Relaxed point defects in GeSi4Cl2 (P-3m1)

Each is one defect in a periodic cell, named by the atoms that it adds and removes. Nearby atoms may have rearranged, and its site needn't be the most stable one. Unless it was free, the lattice is the bulk crystal's, which may come from another functional.

Si in place of one Cl atom (Cl27Ge14Si57, charge +1), loosely relaxed in r2SCAN+rVV10:
98
Lattice="-7.7467 -6.7088 0 -9.6833 3.3544 0 1.9367 3.3544 -24.9641" pbc="T T T"
Ge -5.797 -1.131 -24.625
Ge 0.004 2.218 -24.572
Ge -5.798 5.582 -24.626
Ge -9.671 -1.136 -24.508
Ge -7.746 2.228 -24.488
Ge -3.87 2.224 -24.53
Ge -11.651 2.205 -24.43
Si -5.808 -1.147 -22.249
Si -0.042 2.177 -22.168
Si -5.801 5.584 -22.246
Si -9.707 -1.139 -22.079
Si -7.776 2.192 -22.053
Si -3.896 2.211 -22.119
Si -11.726 2.166 -21.979
Si -7.718 -2.264 -21.51
Si -7.723 4.493 -21.505
Si -5.814 1.063 -21.381
Si -3.91 4.458 -21.381
Si -13.71 1.024 -21.272
Si -9.728 1.099 -21.292
Si -1.969 1.092 -21.33
Cl -7.267 -2.264 -19.362
Cl -7.515 4.913 -19.356
Cl -11.711 -2.166 -19.313
Cl -5.707 0.95 -19.315
Cl -1.862 1.22 -19.272
Cl -9.657 1.069 -19.23
Si -4.935 -2.838 -18.97
Cl -9.682 -1.11 -16.472
Cl -11.663 2.244 -16.477
Cl -3.879 2.244 -16.469
Cl -7.756 2.261 -16.474
Cl 0.012 2.259 -16.48
Cl -13.48 -1.198 -16.44
Cl -5.864 -0.988 -16.438
Si -13.552 -1.102 -14.362
Si -9.689 -1.09 -14.403
Si -5.826 -1.066 -14.359
Si -11.637 2.265 -14.405
Si -7.757 2.271 -14.405
Si -3.882 2.267 -14.403
Si -0.005 2.269 -14.405
Si -9.695 -3.333 -13.651
Si -5.819 -3.329 -13.658
Si -9.7 3.376 -13.656
Si -11.622 0.024 -13.637
Si -7.773 0.033 -13.627
Si -3.88 0.029 -13.632
Si -5.822 3.361 -13.628
Si -9.688 -3.34 -11.299
Si -5.815 -3.337 -11.303
Si -11.621 0.018 -11.287
Si -7.757 0.021 -11.277
Si -3.878 0.017 -11.282
Si -9.691 3.37 -11.301
Si -5.815 3.365 -11.279
Si -15.505 -2.229 -10.545
Si -11.625 -2.229 -10.541
Si -7.756 -2.23 -10.543
Si -3.882 -2.232 -10.541
Si -9.695 1.131 -10.527
Si -5.818 1.122 -10.524
Si -1.943 1.127 -10.538
Cl -15.508 -2.206 -8.485
Cl -11.615 -2.212 -8.481
Cl -7.747 -2.219 -8.483
Cl -3.889 -2.225 -8.481
Cl -5.813 1.136 -8.465
Cl -1.935 1.147 -8.479
Cl -9.699 1.156 -8.468
Cl -7.741 -4.455 -5.685
Cl -11.621 -4.402 -5.674
Cl -13.492 -1.108 -5.683
Cl -9.715 -1.143 -5.671
Cl -5.781 -1.127 -5.676
Cl -1.965 -1.125 -5.674
Cl -7.744 2.216 -5.686
Si -11.62 -4.465 -3.62
Si -7.746 -4.473 -3.629
Si -13.544 -1.124 -3.63
Si -9.697 -1.129 -3.616
Si -5.806 -1.13 -3.621
Si -1.948 -1.13 -3.618
Si -7.743 2.223 -3.63
Si -15.479 -2.231 -2.91
Si -7.749 -2.222 -2.879
Si -3.877 -2.249 -2.85
Si -9.683 1.116 -2.888
Si -5.794 1.117 -2.884
Si -1.938 1.12 -2.892
Si -11.624 -2.231 -2.819
Ge -9.684 -5.591 -0.487
Ge -15.463 -2.224 -0.511
Ge -7.746 -2.214 -0.471
Ge -9.677 1.102 -0.484
Ge -5.776 1.112 -0.479
Ge -3.874 -2.268 -0.435
Ge -11.632 -2.223 -0.395

Si in place of one Cl atom (Cl27Ge14Si57, charge -1), loosely relaxed in r2SCAN+rVV10:
98
Lattice="-7.7467 -6.7088 0 -9.6833 3.3544 0 1.9367 3.3544 -24.9641" pbc="T T T"
Ge -9.71 -1.14 -24.546
Ge -5.833 -1.144 -24.531
Ge -11.647 2.208 -24.534
Ge -7.773 2.215 -24.548
Ge -3.887 2.215 -24.549
Ge -0.022 2.205 -24.549
Ge -5.833 5.564 -24.532
Si -9.712 -1.145 -22.142
Si -5.838 -1.142 -22.122
Si -11.646 2.207 -22.124
Si -7.774 2.214 -22.143
Si -3.892 2.214 -22.147
Si -0.026 2.202 -22.15
Si -5.836 5.563 -22.123
Si -7.781 -2.269 -21.415
Si -13.585 1.098 -21.377
Si -9.702 1.096 -21.384
Si -5.83 1.114 -21.404
Si -1.961 1.099 -21.387
Si -7.774 4.452 -21.383
Si -3.895 4.453 -21.382
Cl -7.814 -2.352 -19.349
Cl -13.596 1.082 -19.307
Cl -9.694 1.076 -19.314
Cl -1.966 1.086 -19.321
Cl -5.816 1.168 -19.338
Cl -7.79 4.433 -19.317
Cl -3.887 4.449 -19.315
Si -6.576 -0.814 -16.667
Cl -11.639 2.238 -16.47
Cl -3.835 2.284 -16.47
Cl -13.529 -1.092 -16.448
Cl -9.086 -1.009 -16.356
Cl 0.056 2.203 -16.446
Cl -7.796 2.323 -16.397
Si -13.519 -1.122 -14.371
Si -5.879 -1.131 -14.442
Si -3.85 2.231 -14.395
Si 0.058 2.235 -14.373
Si -11.623 2.257 -14.395
Si -7.736 2.248 -14.317
Si -9.58 -1.097 -14.238
Si -11.577 0.01 -13.677
Si -3.913 -0.02 -13.688
Si -9.641 -3.377 -13.642
Si -5.751 -3.366 -13.618
Si -9.682 3.36 -13.617
Si -5.771 3.352 -13.627
Si -7.675 0.018 -13.5
Si -5.765 -3.352 -11.276
Si -9.638 -3.338 -11.293
Si -11.569 0.022 -11.321
Si -3.851 0.019 -11.328
Si -9.657 3.379 -11.272
Si -5.773 3.376 -11.28
Si -7.71 0.039 -11.177
Si -11.574 -2.218 -10.558
Si -3.83 -2.218 -10.57
Si -15.459 -2.223 -10.531
Si -7.698 -2.235 -10.522
Si -9.663 1.147 -10.497
Si -5.754 1.142 -10.498
Si -1.917 1.126 -10.549
Cl -15.436 -2.259 -8.462
Cl -7.708 -2.28 -8.456
Cl -11.552 -2.178 -8.492
Cl -3.808 -2.208 -8.503
Cl -1.926 1.155 -8.483
Cl -9.727 1.173 -8.434
Cl -5.685 1.174 -8.434
Cl -7.752 -4.486 -5.676
Cl -13.569 -1.127 -5.687
Cl -9.685 -1.117 -5.681
Cl -5.816 -1.122 -5.685
Cl -1.953 -1.109 -5.68
Cl -7.751 2.233 -5.685
Cl -3.868 2.245 -5.679
Si -11.634 -4.487 -3.615
Si -7.763 -4.491 -3.612
Si -13.574 -1.137 -3.623
Si -9.698 -1.135 -3.617
Si -5.826 -1.136 -3.621
Si -1.954 -1.133 -3.616
Si -7.761 2.22 -3.622
Si -15.508 -2.248 -2.867
Si -11.636 -2.243 -2.872
Si -7.761 -2.246 -2.868
Si -3.889 -2.25 -2.874
Si -9.696 1.11 -2.875
Si -5.825 1.108 -2.874
Si -1.953 1.108 -2.863
Ge -9.704 -5.603 -0.457
Ge -15.516 -2.252 -0.459
Ge -3.891 -2.258 -0.47
Ge -11.644 -2.245 -0.467
Ge -7.765 -2.249 -0.461
Ge -9.7 1.108 -0.471
Ge -5.833 1.108 -0.468

Cl in place of one Ge atom (Cl29Ge13Si56, charge -1), loosely relaxed in r2SCAN+rVV10:
98
Lattice="-7.7467 -6.7088 0 -9.6833 3.3544 0 1.9367 3.3544 -24.9641" pbc="T T T"
Ge -9.392 -1.222 -24.633
Ge -7.743 2.137 -24.608
Ge -4.078 2.079 -24.643
Ge -11.892 2.205 -24.612
Ge 0.081 2.4 -24.614
Ge -5.726 5.67 -24.622
Cl -5.721 -0.898 -23.231
Si -9.597 -1.162 -22.194
Si -13.543 -1.086 -22.185
Si -11.67 2.199 -22.18
Si -7.702 2.182 -22.169
Si -3.94 2.169 -22.2
Si 0.02 2.259 -22.181
Si -9.669 1.1 -21.475
Si -1.944 1.107 -21.48
Si -7.732 4.469 -21.469
Si -3.85 4.454 -21.507
Si -5.789 -1.131 -21.158
Si -7.821 -2.319 -21.089
Si -13.433 1.043 -21.075
Si -5.811 1.233 -21.043
Cl -11.555 -2.254 -19.431
Cl -2.04 1.021 -19.401
Cl -9.574 1.101 -19.395
Cl -7.79 4.618 -19.392
Cl -8.189 -2.552 -19.071
Cl -13.03 0.813 -19.064
Cl -5.846 1.767 -19.053
Cl -13.567 -1.171 -16.455
Cl -9.721 -1.105 -16.458
Cl -5.815 -1.127 -16.478
Cl -3.83 2.245 -16.455
Cl -7.799 2.249 -16.447
Cl 0 2.187 -16.443
Cl -11.586 2.254 -16.448
Si -13.561 -1.116 -14.399
Si -9.692 -1.104 -14.402
Si -5.812 -1.108 -14.418
Si -3.866 2.249 -14.399
Si -0.001 2.24 -14.388
Si -11.616 2.251 -14.392
Si -7.757 2.251 -14.393
Si -7.752 0.001 -13.654
Si -3.88 0.001 -13.653
Si -5.814 -3.351 -13.646
Si -9.685 -3.349 -13.638
Si -11.63 0.002 -13.643
Si -5.813 3.35 -13.646
Si -9.689 3.356 -13.617
Si -9.68 -3.357 -11.291
Si -5.808 -3.357 -11.297
Si -11.62 -0.004 -11.296
Si -7.744 -0.002 -11.305
Si -3.874 -0.007 -11.305
Si -5.806 3.347 -11.301
Si -9.682 3.351 -11.275
Si -15.489 -2.25 -10.541
Si -11.623 -2.25 -10.542
Si -7.747 -2.243 -10.544
Si -3.874 -2.249 -10.541
Si -9.685 1.102 -10.539
Si -5.811 1.104 -10.545
Si -1.945 1.104 -10.54
Cl -15.462 -2.232 -8.488
Cl -11.628 -2.235 -8.488
Cl -7.741 -2.205 -8.492
Cl -3.869 -2.231 -8.487
Cl -9.681 1.11 -8.485
Cl -5.806 1.124 -8.491
Cl -1.969 1.116 -8.486
Cl -7.74 -4.465 -5.95
Cl -5.695 -1.054 -5.758
Cl -9.888 -1.034 -5.751
Cl -11.613 -4.42 -5.699
Cl -13.561 -1.081 -5.712
Cl -1.898 -1.141 -5.697
Cl -7.755 2.11 -5.727
Si -7.744 -4.429 -3.885
Si -9.731 -1.087 -3.681
Si -5.809 -1.09 -3.684
Si -7.758 2.232 -3.654
Si -11.616 -4.446 -3.621
Si -13.571 -1.099 -3.635
Si -1.927 -1.106 -3.621
Si -7.781 -2.199 -3.071
Si -9.619 -5.541 -2.989
Si -15.543 -2.215 -3.012
Si -11.642 -2.21 -2.856
Si -3.886 -2.206 -2.882
Si -5.802 1.135 -2.889
Si -9.678 1.128 -2.846
Ge -7.923 -2.637 -0.686
Ge -9.085 -5.356 -0.64
Ge -15.972 -2.181 -0.626
Ge -3.881 -2.186 -0.463
Ge -5.709 1.036 -0.479
Ge -11.772 -2.274 -0.438
Ge -9.635 1.067 -0.424

Cl in place of one Si atom (Cl29Ge14Si55, charge +1), loosely relaxed in r2SCAN+rVV10:
98
Lattice="-7.7467 -6.7088 0 -9.6833 3.3544 0 1.9367 3.3544 -24.9641" pbc="T T T"
Ge -9.702 -1.102 -24.513
Ge -5.829 -1.103 -24.513
Ge -3.891 2.248 -24.515
Ge -11.637 2.257 -24.514
Ge -7.765 2.25 -24.51
Ge -0.017 2.254 -24.523
Ge -5.829 5.608 -24.522
Si -13.577 -1.098 -22.117
Si -9.704 -1.104 -22.104
Si -5.832 -1.103 -22.104
Si -7.767 2.249 -22.102
Si -3.895 2.245 -22.108
Si -11.639 2.25 -22.105
Si -0.023 2.258 -22.116
Si -13.575 1.143 -21.353
Si -1.951 1.14 -21.359
Si -7.767 4.501 -21.375
Si -3.898 4.49 -21.37
Si -7.767 -2.211 -21.348
Si -9.701 1.138 -21.349
Si -5.83 1.138 -21.346
Cl -7.78 -2.201 -19.282
Cl -13.579 1.146 -19.287
Cl -9.7 1.122 -19.285
Cl -5.847 1.128 -19.281
Cl -1.942 1.136 -19.293
Cl -7.775 4.532 -19.31
Cl -3.94 4.459 -19.306
Cl -7.837 2.654 -16.574
Cl -10.139 -1.338 -16.544
Cl -13.669 -1.002 -16.494
Cl -3.886 1.983 -16.487
Cl -11.591 2.237 -16.467
Cl 0.056 2.401 -16.484
Cl -6.957 -0.497 -15.832
Si -13.516 -1.206 -14.47
Si -9.905 -1.162 -14.515
Si -3.883 2.133 -14.451
Si -7.805 2.399 -14.546
Si -7.773 -4.35 -14.447
Si -11.47 2.225 -14.427
Si -7.981 0.097 -14.102
Cl -5.166 -1.481 -13.765
Si -9.737 -3.363 -13.66
Si -5.786 3.269 -13.704
Si -11.69 0.002 -13.641
Si -9.646 3.479 -13.639
Si -5.741 -3.706 -13.462
Si -3.523 0.034 -13.46
Si -7.606 -0.087 -11.691
Si -9.616 -3.421 -11.318
Si -11.548 -0.074 -11.315
Si -9.599 3.307 -11.302
Si -5.732 3.289 -11.349
Si -5.714 -3.492 -11.154
Si -3.709 -0.039 -11.153
Si -7.671 -2.268 -10.678
Si -9.543 1.009 -10.74
Si -5.751 1.026 -10.68
Si -11.551 -2.317 -10.561
Si -3.762 -2.32 -10.472
Si -7.659 4.329 -10.454
Si -1.798 1.084 -10.436
Cl -9.459 0.983 -8.682
Cl -7.721 -2.085 -8.63
Cl -5.901 0.988 -8.628
Cl -11.605 -2.304 -8.51
Cl -15.385 -2.455 -8.41
Cl -3.76 -2.306 -8.421
Cl -1.708 1.199 -8.397
Cl -7.728 -4.429 -5.671
Cl -13.56 -1.111 -5.671
Cl -9.694 -1.099 -5.681
Cl -5.823 -1.092 -5.681
Cl -1.929 -1.097 -5.678
Cl -7.76 2.233 -5.67
Cl -3.89 2.248 -5.68
Si -11.635 -4.458 -3.616
Si -7.756 -4.452 -3.608
Si -13.569 -1.105 -3.607
Si -9.697 -1.103 -3.616
Si -5.824 -1.101 -3.616
Si -1.947 -1.102 -3.614
Si -7.76 2.248 -3.606
Si -9.694 -5.566 -2.865
Si -15.505 -2.215 -2.858
Si -11.63 -2.215 -2.859
Si -7.758 -2.21 -2.857
Si -3.885 -2.213 -2.867
Si -9.696 1.138 -2.859
Si -5.82 1.14 -2.857
Ge -9.699 -5.564 -0.455
Ge -15.507 -2.209 -0.451
Ge -3.887 -2.209 -0.458
Ge -9.699 1.139 -0.453
Ge -11.635 -2.211 -0.449
Ge -7.763 -2.212 -0.449
Ge -5.824 1.14 -0.45

Cl in place of one Si atom (Cl29Ge14Si55, charge -1), relaxed in r2SCAN+rVV10:
98
Lattice="-7.7467 -6.7088 0 -9.6833 3.3544 0 1.9367 3.3544 -24.9641" pbc="T T T"
Ge -5.952 -1.075 -24.59
Ge -5.863 5.447 -24.569
Ge -9.759 -1.17 -24.496
Ge -7.82 2.213 -24.519
Ge -3.923 2.198 -24.512
Ge -0.054 2.213 -24.536
Ge -11.723 2.17 -24.184
Si -6.131 -0.936 -22.255
Si 0.034 2.303 -22.154
Si -5.872 5.208 -22.239
Si -9.807 -1.163 -22.099
Si -7.728 2.196 -22.129
Si -3.829 2.195 -22.114
Cl -14.381 0.708 -21.897
Si -11.417 2.309 -21.68
Si -7.866 -2.19 -21.396
Si -5.764 1.154 -21.36
Si -7.846 4.385 -21.39
Si -9.541 1.021 -21.29
Si -1.848 1.231 -21.315
Si -3.923 4.421 -21.346
Cl -12.46 1.735 -19.938
Cl -11.728 -2.207 -19.287
Cl -7.621 -2.222 -19.344
Cl -5.706 1.092 -19.301
Cl -1.846 1.562 -19.273
Cl -7.772 4.47 -19.325
Cl -9.262 0.911 -19.244
Cl -13.539 -1.099 -16.472
Cl -9.656 -1.13 -16.465
Cl -5.779 -1.107 -16.473
Cl -3.848 2.25 -16.464
Cl 0.035 2.25 -16.462
Cl -11.582 2.252 -16.482
Cl -7.708 2.254 -16.462
Si -13.53 -1.087 -14.412
Si -9.655 -1.095 -14.407
Si -5.778 -1.089 -14.413
Si -11.589 2.266 -14.424
Si -7.716 2.266 -14.404
Si -3.844 2.266 -14.406
Si 0.031 2.265 -14.405
Si -5.784 -3.332 -13.651
Si -11.593 0.022 -13.661
Si -7.719 0.018 -13.658
Si -3.843 0.019 -13.657
Si -9.659 3.374 -13.653
Si -5.782 3.377 -13.652
Si -9.656 -3.338 -13.647
Si -9.652 -3.344 -11.299
Si -5.779 -3.342 -11.304
Si -11.586 0.014 -11.312
Si -7.714 0.012 -11.308
Si -3.842 0.011 -11.307
Si -9.651 3.365 -11.305
Si -5.779 3.366 -11.305
Si -15.464 -2.233 -10.551
Si -11.593 -2.23 -10.553
Si -3.843 -2.234 -10.554
Si -9.653 1.12 -10.55
Si -5.782 1.121 -10.55
Si -7.718 -2.232 -10.548
Si -1.908 1.119 -10.549
Cl -15.467 -2.214 -8.49
Cl -11.6 -2.207 -8.493
Cl -7.72 -2.214 -8.488
Cl -3.846 -2.225 -8.494
Cl -9.652 1.134 -8.49
Cl -5.782 1.135 -8.489
Cl -1.911 1.135 -8.489
Cl -11.687 -4.408 -5.659
Cl -9.83 -1.192 -5.658
Cl -5.804 -1.171 -5.66
Cl -2.092 -1.186 -5.655
Cl -7.729 -4.545 -5.623
Cl -13.645 -1.171 -5.614
Cl -7.804 2.285 -5.628
Si -11.698 -4.488 -3.591
Si -7.801 -4.524 -3.551
Si -9.788 -1.164 -3.588
Si -5.869 -1.175 -3.592
Si -2.04 -1.172 -3.584
Si -7.819 2.214 -3.557
Si -13.645 -1.172 -3.546
Si -7.826 -2.252 -2.882
Si -9.767 1.086 -2.88
Si -5.869 1.076 -2.873
Si -2.023 1.084 -2.876
Si -11.717 -2.26 -2.758
Si -3.952 -2.3 -2.769
Si -15.553 -2.263 -2.714
Ge -9.779 -5.612 -0.481
Ge -7.815 -2.202 -0.489
Ge -9.767 1.085 -0.487
Ge -5.837 1.07 -0.481
Ge -15.57 -2.271 -0.268
Ge -3.932 -2.34 -0.336
Ge -11.748 -2.248 -0.321

One interstitial Ge atom (Cl64Ge33Si128, charge +2), relaxed in r2SCAN+rVV10:
225
Lattice="15.4933 0 0 7.7467 13.4176 0 0 0 24.9641" pbc="T T T"
Ge 3.874 2.236 0.441
Ge 7.743 2.238 0.446
Ge 11.613 2.237 0.437
Ge 15.491 2.239 0.424
Ge 5.81 5.586 0.446
Ge 9.678 5.587 0.445
Ge 13.554 5.593 0.442
Ge 17.429 5.593 0.443
Ge 7.744 8.939 0.437
Ge 11.62 8.941 0.442
Ge 15.492 8.944 0.445
Ge 19.364 8.942 0.443
Ge 9.685 12.295 0.424
Ge 13.558 12.297 0.443
Ge 17.426 12.298 0.443
Ge 21.299 12.297 0.425
Si 15.489 2.263 2.836
Si 9.705 12.28 2.837
Si 21.276 12.282 2.837
Si 3.892 2.246 2.852
Si 7.741 2.237 2.855
Si 11.591 2.249 2.85
Si 5.809 5.584 2.855
Si 9.675 5.584 2.855
Si 13.548 5.595 2.85
Si 17.43 5.595 2.85
Si 7.744 8.911 2.85
Si 11.62 8.934 2.85
Si 15.49 8.942 2.853
Si 19.36 8.935 2.851
Si 13.561 12.295 2.85
Si 17.419 12.297 2.851
Si 1.933 1.116 3.515
Si 13.551 1.118 3.514
Si 7.744 11.175 3.515
Si 5.814 1.109 3.613
Si 9.672 1.111 3.612
Si 3.868 4.48 3.613
Si 7.743 4.47 3.616
Si 11.618 4.482 3.614
Si 15.49 4.494 3.603
Si 5.798 7.82 3.613
Si 9.691 7.819 3.614
Si 13.56 7.828 3.613
Si 17.424 7.828 3.612
Si 11.636 11.167 3.604
Si 15.492 11.175 3.612
Si 19.346 11.169 3.603
Cl 1.979 1.142 5.672
Cl 5.796 1.116 5.675
Cl 9.697 1.117 5.675
Cl 13.511 1.143 5.672
Cl 15.491 4.448 5.671
Cl 3.864 4.462 5.676
Cl 7.747 4.472 5.677
Cl 11.628 4.463 5.676
Cl 5.815 7.838 5.675
Cl 9.679 7.838 5.676
Cl 13.555 7.825 5.673
Cl 17.432 7.825 5.673
Cl 7.746 11.13 5.673
Cl 11.598 11.192 5.671
Cl 15.494 11.183 5.673
Cl 19.388 11.193 5.671
Ge -0.001 0 7.067
Cl 3.855 2.227 8.48
Cl 7.747 2.235 8.475
Cl 11.638 2.229 8.479
Cl 15.493 2.308 8.476
Cl 5.808 5.592 8.476
Cl 9.687 5.593 8.475
Cl 13.563 5.585 8.478
Cl 17.425 5.583 8.478
Cl 15.495 8.947 8.482
Cl 7.749 8.965 8.479
Cl 11.617 8.954 8.478
Cl 19.373 8.955 8.478
Cl 9.744 12.266 8.476
Cl 13.546 12.3 8.479
Cl 17.442 12.3 8.478
Cl 21.244 12.266 8.476
Si 3.879 2.241 10.547
Si 7.745 2.235 10.535
Si 11.61 2.243 10.545
Si 5.806 5.591 10.535
Si 9.684 5.592 10.534
Si 13.558 5.607 10.539
Si 17.426 5.606 10.539
Si 7.747 8.935 10.546
Si 11.634 8.941 10.539
Si 15.494 8.947 10.541
Si 19.353 8.941 10.539
Si 13.566 12.291 10.54
Si 17.419 12.293 10.54
Si 15.49 2.256 10.626
Si 9.698 12.289 10.626
Si 21.287 12.291 10.627
Si 3.896 0.008 11.313
Si 7.744 0.003 11.305
Si 11.592 0.01 11.312
Si 15.492 0 11.31
Si 1.954 3.372 11.313
Si 5.815 3.358 11.303
Si 9.672 3.358 11.303
Si 13.532 3.374 11.313
Si 3.874 6.706 11.305
Si 7.744 6.697 11.303
Si 11.613 6.706 11.306
Si 15.491 6.713 11.311
Si 5.805 10.034 11.312
Si 9.687 10.033 11.312
Si 13.559 10.061 11.311
Si 17.426 10.062 11.31
Si 0.001 0.001 13.671
Si 11.614 -0.001 13.665
Si 5.81 3.354 13.656
Si 9.683 3.355 13.656
Si 13.556 3.363 13.666
Si 17.431 3.362 13.666
Si 7.747 6.709 13.656
Si 11.624 6.711 13.659
Si 15.494 6.716 13.663
Si 19.365 6.711 13.658
Si 9.69 10.06 13.666
Si 13.563 10.061 13.663
Si 17.427 10.062 13.662
Si 21.299 10.06 13.665
Si 11.626 13.416 13.666
Si 15.494 13.415 13.658
Si 1.944 1.122 14.41
Si 5.815 1.12 14.419
Si 9.677 1.12 14.419
Si 13.548 1.122 14.409
Si 3.878 4.475 14.419
Si 7.745 4.471 14.415
Si 11.613 4.476 14.419
Si 15.493 4.48 14.42
Si 5.809 7.82 14.419
Si 9.683 7.819 14.419
Si 13.556 7.826 14.425
Si 17.431 7.827 14.424
Si 7.747 11.171 14.41
Si 11.626 11.177 14.421
Si 15.493 11.181 14.424
Si 19.36 11.177 14.42
Cl 1.918 1.108 16.466
Cl 5.801 1.113 16.476
Cl 9.685 1.114 16.476
Cl 13.568 1.11 16.465
Cl 3.865 4.468 16.476
Cl 7.744 4.471 16.473
Cl 11.622 4.469 16.476
Cl 15.49 4.47 16.477
Cl 5.808 7.831 16.476
Cl 9.68 7.831 16.476
Cl 13.552 7.825 16.482
Cl 17.428 7.825 16.481
Cl 7.745 11.196 16.465
Cl 11.615 11.18 16.477
Cl 15.491 11.182 16.482
Cl 19.367 11.182 16.476
Cl 3.87 2.235 19.302
Cl 7.745 2.237 19.3
Cl 11.62 2.236 19.301
Cl 15.492 2.235 19.299
Cl 5.81 5.591 19.3
Cl 9.682 5.592 19.299
Cl 13.555 5.589 19.299
Cl 17.429 5.588 19.299
Cl 7.746 8.947 19.301
Cl 11.616 8.946 19.298
Cl 15.492 8.945 19.299
Cl 19.369 8.946 19.299
Cl 9.682 12.3 19.298
Cl 13.553 12.301 19.299
Cl 17.431 12.301 19.299
Cl 21.304 12.301 19.299
Si 3.876 2.239 21.362
Si 7.748 2.239 21.36
Si 11.62 2.239 21.361
Si 15.495 2.24 21.359
Si 5.812 5.592 21.36
Si 9.684 5.593 21.36
Si 13.558 5.594 21.359
Si 17.432 5.594 21.359
Si 7.748 8.945 21.361
Si 11.622 8.946 21.358
Si 15.495 8.947 21.359
Si 19.368 8.947 21.359
Si 9.686 12.301 21.358
Si 13.559 12.302 21.359
Si 17.431 12.302 21.359
Si 21.304 12.301 21.359
Si 1.939 1.121 22.106
Si 5.813 1.121 22.11
Si 9.685 1.122 22.11
Si 13.559 1.122 22.106
Si 3.876 4.476 22.11
Si 7.749 4.476 22.108
Si 11.623 4.477 22.109
Si 15.496 4.477 22.106
Si 5.812 7.83 22.11
Si 9.686 7.83 22.11
Si 13.56 7.831 22.107
Si 17.433 7.831 22.107
Si 7.75 11.184 22.106
Si 11.624 11.184 22.106
Si 15.496 11.185 22.107
Si 19.369 11.184 22.106
Ge 1.94 1.12 24.514
Ge 5.812 1.117 24.519
Ge 9.678 1.117 24.519
Ge 13.552 1.122 24.514
Ge 3.873 4.476 24.519
Ge 7.746 4.472 24.516
Ge 11.62 4.477 24.518
Ge 15.493 4.484 24.514
Ge 5.806 7.823 24.519
Ge 9.686 7.824 24.519
Ge 13.56 7.83 24.515
Ge 17.428 7.83 24.515
Ge 7.747 11.177 24.514
Ge 11.629 11.176 24.514
Ge 15.495 11.179 24.515
Ge 19.359 11.177 24.515
